Relaxed structures: amorphous Fe75Co13B7Hf5

A learned potential made each cell by melting and quenching, and DFT then relaxed it at 0 K.

A cell of the glass, with its volume free (7 B, 13 Co, 75 Fe and 5 Hf atoms), relaxed in r2SCAN:
100
Lattice="10.591 0 0 0 10.591 0 0 0 10.591" pbc="T T T"
Co 9.315 2.358 0.125
Fe 3.372 6.045 0.178
Fe 4.676 10.016 0.207
B 3.495 8.195 0.284
Fe 9.88 6.382 0.533
B 7.442 1.573 0.598
Fe 5.509 7.618 0.744
Co 7.104 9.92 0.748
Fe 9.273 0.092 0.764
Fe 1.322 4.72 0.833
Fe 1.554 7.687 0.896
Fe 7.22 5.729 1.151
Co 0.995 10.249 1.169
Fe 0.724 2.092 1.281
Hf 3.653 2.465 1.627
Fe 6.537 3.26 1.7
B 7.309 8.062 1.88
Fe 9.64 8.427 1.856
Fe 3.225 9.755 1.928
Fe 5.957 0.947 2.077
Hf 9.399 4.14 2.123
Fe 4.862 5.196 2.102
Fe 3.494 7.273 2.37
Fe 8.446 1.602 2.497
Fe 0.674 6.361 2.626
Fe 5.578 9.279 2.628
Fe 8.547 6.658 3.011
Fe 1.663 3.842 3.111
Fe 1.355 8.808 3.051
Fe 10.182 10.552 3.114
Fe 1.923 0.895 3.209
Fe 7.903 9.701 3.176
Co 6.115 7.083 3.348
Fe 6.911 4.85 3.655
Fe 4.292 0.85 3.769
Fe 0.045 2.257 3.93
Fe 4.419 3.502 3.926
Fe 6.784 2.309 4.081
Fe 4.167 5.921 4.318
Fe 9.978 7.988 4.352
Fe 10.331 5.404 4.527
Fe 1.866 7.2 4.618
Hf 3.969 8.775 4.613
Fe 8.86 0.983 4.9
Fe 6.163 0.049 5.033
Co 2.143 4.961 5.069
Co 7.12 8.285 5.144
B 8.865 9.614 5.141
Fe 8.871 3.582 5.211
Fe 2.403 2.333 5.299
B 0.633 3.683 5.346
Hf 0.918 10.081 5.418
Co 5.079 2.209 5.805
Fe 6.507 4.108 5.819
Fe 8.394 6.183 5.819
Fe 3.676 0.38 6.166
Fe 4.047 4.283 6.287
Fe 7.602 1.967 6.534
Fe 0.117 2.13 6.494
Hf 5.678 6.465 6.506
Fe 0.614 6.963 6.612
Fe 3.053 6.601 6.654
Fe 9.299 8.348 6.65
Fe 7.47 9.94 6.936
Fe 5.23 9.082 6.962
Fe 10.227 4.623 7.137
Fe 9.591 0.283 7.246
Co 1.908 3.801 7.208
Fe 2.711 8.88 7.156
Fe 5.796 0.966 7.632
Fe 1.75 0.707 7.734
Fe 7.82 4.802 7.844
Fe 3.625 2.316 7.938
Fe 7.494 7.455 8.009
Co 0.511 9.088 7.985
Co 5.513 3.797 8.14
Fe 9.138 2.676 8.223
B 7.033 2.609 8.404
Fe 3.742 5.358 8.502
Fe 9.769 6.751 8.574
Fe 3.981 10.492 8.595
Co 4.327 7.91 8.939
Co 8.782 9.36 8.91
Fe 1.214 5.212 9.009
Fe 1.951 7.372 9.026
Fe 0.781 2.795 9.121
Fe 7.848 0.896 9.191
Fe 6.275 9.434 9.154
Fe 6.045 6.136 9.407
Fe 0.109 0.517 9.494
B 8.107 5.866 9.684
Fe 9.666 4.472 9.789
Co 2.253 9.51 9.821
Fe 2.887 3.527 9.911
Fe 5.544 1.657 10.102
Fe 7.368 3.766 10.06
Fe 2.575 1.155 10.175
Fe 10.481 8.655 10.183
Fe 5.063 4.263 10.505
Fe 7.981 7.812 10.472

A cell of the glass, with its volume free (7 B, 13 Co, 75 Fe and 5 Hf atoms), relaxed in r2SCAN:
100
Lattice="10.5894 0 0 0 10.5894 0 0 0 10.5894" pbc="T T T"
Co 6.414 7.129 0.174
B 7.676 0.699 0.25
Fe 0.93 0.122 0.399
Fe 7.162 2.818 0.404
Fe 0.327 6.558 0.384
Fe 3.061 3.744 0.489
Fe 9.474 2.03 0.588
Fe 5.511 0.524 0.675
Fe 3.648 6.486 0.776
Fe 9.184 10.017 0.791
Co 8.754 7.531 0.906
Co 2.988 1.558 1.328
Fe 6.937 9.265 1.374
Fe 7.233 5.191 1.618
Fe 0.446 8.64 1.568
Fe 5.066 2.745 1.738
Fe 0.964 2.694 1.77
Fe 9.62 4.629 1.753
Fe 1.671 5.141 1.839
B 5.476 6.321 1.848
Co 4.683 8.318 1.876
Fe 2.867 9.89 1.967
Fe 7.779 0.783 2.378
Fe 10.519 0.497 2.46
Fe 4.232 4.837 2.542
Fe 2.34 7.516 2.595
Fe 7.264 3.171 2.81
Fe 10.567 6.633 3.134
Fe 9.163 9.125 3.062
Fe 9.487 2.641 3.165
Hf 7.253 7.37 3.236
Fe 2.829 3.225 3.339
Fe 4.11 1.056 3.392
Fe 5.666 9.81 3.384
Fe 4.502 6.856 3.709
Fe 0.509 4.172 3.795
Fe 0.862 9.253 3.835
Fe 6.215 5.16 4.012
Fe 5.29 2.948 4.211
Fe 8.729 5.082 4.282
Co 2.254 5.682 4.257
Fe 3.231 9.143 4.412
Fe 9.267 0.798 4.531
Fe 6.673 1.01 4.526
Hf 1.426 1.281 4.492
Co 9.363 7.478 4.922
Fe 7.696 9.457 4.973
Co 7.693 3.071 5.109
B 3.556 2.378 5.221
Fe 5.413 8.325 5.322
Fe 4.026 4.605 5.397
B 3.475 7.116 5.443
Fe 1.447 7.599 5.436
Co 4.186 0.306 5.621
Fe 1.881 3.604 5.747
Co 9.977 9.572 5.72
Fe 9.926 3.106 5.835
Fe 0.146 5.529 5.837
Fe 7.468 7.008 6.286
Fe 6.462 4.642 6.382
Fe 1.554 9.855 6.356
Fe 8.31 1.044 6.688
Fe 4.976 6.467 6.712
Fe 6.261 10.138 6.697
Hf 5.576 2.228 6.803
Fe 2.471 5.968 6.973
Fe 0.122 1.167 7.118
B 7.891 3.022 7.124
Co 10.071 7.518 7.148
Fe 8.672 5.001 7.281
Hf 3.617 8.854 7.416
Hf 2.763 1.629 7.534
Fe 8.431 9.379 7.575
B 10.512 9.54 7.711
Fe 0.933 3.824 7.825
Fe 6.116 8.187 8.132
Fe 4.122 4.385 8.189
Co 1.47 7.695 8.36
Fe 6.459 5.879 8.55
Fe 5.124 0.201 8.645
Fe 9.347 2.935 8.612
Fe 10.474 5.78 8.631
Fe 6.789 3.65 8.75
Fe 1.464 10.185 8.764
Fe 7.244 1.279 8.878
Fe 8.389 7.195 8.954
Fe 4.179 6.78 9.06
Fe 9.609 0.443 9.189
B 2.442 3.483 9.174
Co 1.057 1.937 9.57
Fe 2.209 5.588 9.589
Fe 4.712 2.414 9.691
Fe 10.217 8.644 9.673
Fe 7.413 9.471 9.697
Fe 3.277 0.215 10.065
Co 8.359 5.012 10.113
Fe 4.84 8.909 10.2
Fe 0.431 4.065 10.339
Fe 2.337 8.425 10.47
Fe 5.396 4.799 10.573

A cell of the glass, with its volume free (7 B, 13 Co, 75 Fe and 5 Hf atoms), relaxed in r2SCAN:
100
Lattice="10.5989 0 0 0 10.5989 0 0 0 10.5989" pbc="T T T"
Fe 4.854 4.474 0.081
Fe 7.126 5.2 0.485
Co 6.478 1.162 0.934
Fe 8.743 2.261 0.943
Fe 2.382 7.345 0.897
Fe 10.546 0.486 1.076
Fe 4.207 0.448 1.167
Fe 8.353 10.071 1.174
Co 6.761 7.552 1.284
Fe 8.953 6.718 1.419
Co 4.386 8.449 1.45
Fe 1.995 2.057 1.671
Fe 0.035 3.565 1.669
Fe 10.55 8.45 1.689
Fe 4.52 2.979 1.841
Co 6.859 3.377 1.866
B 8.752 4.565 1.857
Fe 2.147 9.744 1.852
Fe 0.676 5.969 2.097
Fe 2.626 4.54 2.219
Co 5.016 5.525 2.225
Fe 6.217 9.833 2.262
B 10.179 1.748 2.792
Fe 7.303 5.736 3.01
Fe 8.053 0.936 3.076
Fe 8.257 8.496 3.123
Fe 5.682 1.363 3.239
Fe 5.747 7.847 3.351
Fe 10.033 10.111 3.358
Hf 3.148 7.096 3.549
Fe 4.059 9.975 3.544
Fe 8.824 3.449 3.618
Fe 3.396 1.909 3.705
Fe 9.56 6.122 3.844
Fe 0.891 8.296 3.946
Fe 1.426 0.512 3.976
Fe 6.053 3.641 4.006
Hf 1.064 3.219 4.162
Fe 3.719 4.366 4.289
Fe 5.498 5.957 4.674
Fe 6.254 10.062 4.688
Fe 9.779 1.412 4.859
Fe 1.25 5.73 4.946
B 9.898 4.542 5.103
Fe 7.509 7.387 5.057
Fe 7.37 1.92 5.275
Fe 8.454 10.008 5.333
Fe 2.663 9.41 5.404
Fe 7.68 4.903 5.513
Co 9.795 7.967 5.53
Fe 4.957 1.703 5.557
Fe 4.908 8.248 5.582
Fe 2.631 1.184 6.132
Fe 3.542 6.028 6.134
Fe 0.227 10.044 6.178
Fe 2.741 3.599 6.305
Fe 5.384 4.113 6.32
B 0.543 4.118 6.393
Fe 1.519 7.66 6.395
B 6.916 8.799 6.402
Fe 9.129 3.284 6.524
Fe 9.902 5.889 6.653
Fe 0.463 1.919 6.887
Fe 6.576 0.219 7.042
Co 8.834 0.999 7.135
Co 5.806 6.508 7.071
Fe 4.273 10.283 7.133
Fe 8.038 7.164 7.369
Co 6.819 2.496 7.549
Fe 1.727 5.433 7.602
Fe 3.748 7.969 7.616
Fe 4.477 2.294 7.816
Fe 8.535 9.395 7.813
Fe 1.936 9.796 7.973
Fe 10.477 8.026 8.149
Fe 5.997 8.759 8.249
Fe 4.052 4.734 8.342
Fe 2.092 2.655 8.405
Fe 10.459 4.223 8.421
Hf 7.407 4.829 8.394
B 3.285 0.782 8.609
B 9.497 6.121 8.696
Fe 10.416 0.259 8.85
Fe 8.87 2.479 8.998
Fe 2.124 7.285 9.042
Co 5.358 0.632 9.257
Co 7.731 0.448 9.479
Fe 7.945 7.227 9.727
Fe 6.378 2.805 9.929
Hf 4.987 6.872 9.905
Fe 3.651 9.347 9.865
Fe 0.391 2.474 10.126
Co 9.361 8.994 10.122
Fe 2.033 0.667 10.222
Fe 3.655 2.436 10.192
Fe 1.09 9.124 10.226
Hf 1.992 4.759 10.322
Fe 0.123 6.806 10.28
Co 9.497 4.796 10.474
Fe 6.215 9.385 10.505

A cell of the glass, with its volume free (7 B, 13 Co, 75 Fe and 5 Hf atoms), relaxed in r2SCAN:
100
Lattice="10.5844 0 0 0 10.5844 0 0 0 10.5844" pbc="T T T"
Fe 7.429 3.641 0.081
Co 3.972 0.626 0.168
Fe 10.028 3.592 0.206
Co 6.576 1.203 0.45
Fe 0.408 5.888 0.454
Fe 1.257 1.691 0.621
Fe 0.116 10.008 0.728
Fe 2.649 8.785 0.848
Fe 8.248 10.01 0.942
Fe 3.548 2.753 1.028
Fe 4.785 7.236 1.035
B 5.516 3.392 1.285
Fe 8.721 5.606 1.337
Fe 7.247 7.705 1.479
Fe 5.457 9.648 1.473
Fe 9.546 1.612 1.851
Fe 1.407 4.04 1.855
Fe 9.651 8.026 1.971
Fe 3.721 4.943 2.094
Fe 6.302 5.332 2.097
Fe 2.813 0.337 2.223
Fe 2.156 6.683 2.196
Co 7.225 2.905 2.316
B 0.76 0.467 2.393
Fe 5.114 1.447 2.392
Fe 9.766 3.934 2.722
Co 1.074 8.842 2.659
Co 7.385 0.632 2.767
Fe 3.558 8.688 3.13
Fe 10.576 6.164 3.232
Co 2.842 2.601 3.35
Fe 5.708 7.543 3.288
Co 7.752 9.009 3.278
Fe 5.113 3.63 3.541
Fe 9.694 10.349 3.467
Fe 8.158 6.578 3.608
Fe 0.626 2.134 3.669
Fe 5.594 10.002 3.895
Co 8.752 2.111 4.112
Fe 7.702 4.269 4.123
Fe 1.654 4.755 4.234
Fe 4.1 6.118 4.247
B 6.276 5.836 4.374
Fe 1.822 7.445 4.49
Fe 9.909 8.169 4.616
Fe 3.939 1.004 4.728
Fe 6.313 1.893 4.655
Hf 1.562 10.258 4.773
Fe 7.9 0.151 5.255
Fe 10.001 3.942 5.283
Fe 3.476 3.891 5.408
Fe 3.912 8.56 5.531
Hf 6.976 8.048 5.6
Fe 5.866 4.381 5.732
Fe 10.196 1.55 5.877
Fe 0.085 6.136 5.905
Fe 2.09 1.996 6.121
Fe 8.26 5.605 6.213
Fe 5.561 10.447 6.177
Fe 7.779 2.87 6.299
Fe 2.586 6.076 6.252
Co 9.696 9.74 6.29
Fe 1.036 8.338 6.644
Co 4.994 6.404 6.657
B 6.975 1.082 6.927
Hf 4.815 2.307 7.062
Fe 1.409 4.043 7.123
Fe 3.334 10.487 7.165
Fe 0.927 0.151 7.522
Fe 9.492 7.67 7.53
Fe 5.331 8.69 7.641
Fe 7.535 9.75 7.64
Co 9.1 1.037 7.834
Fe 9.358 3.686 7.82
Hf 2.947 7.856 8.124
Hf 6.587 4.639 8.244
Fe 3.67 4.845 8.179
Fe 7.325 7.243 8.166
Fe 0.982 6.093 8.298
Fe 0.588 2.328 8.63
Fe 7.228 2.11 8.691
Co 5.577 0.363 8.761
Fe 2.869 1.819 8.925
B 0.3 4.358 9.099
Fe 5.073 6.813 9.111
Fe 9.378 9.601 9.127
Fe 9.182 5.693 9.16
B 7.613 0.169 9.539
B 0.209 0.542 9.509
Fe 1.997 10.148 9.535
Fe 5.082 2.714 9.731
Fe 0.711 7.995 9.772
Fe 4.349 9.162 9.827
Fe 2.172 4.005 9.947
Fe 6.689 8.834 9.926
Fe 9.143 1.473 10.16
Fe 6.977 6.159 10.359
Fe 2.76 6.361 10.371
Co 8.991 7.673 10.36
Fe 4.871 4.9 10.526
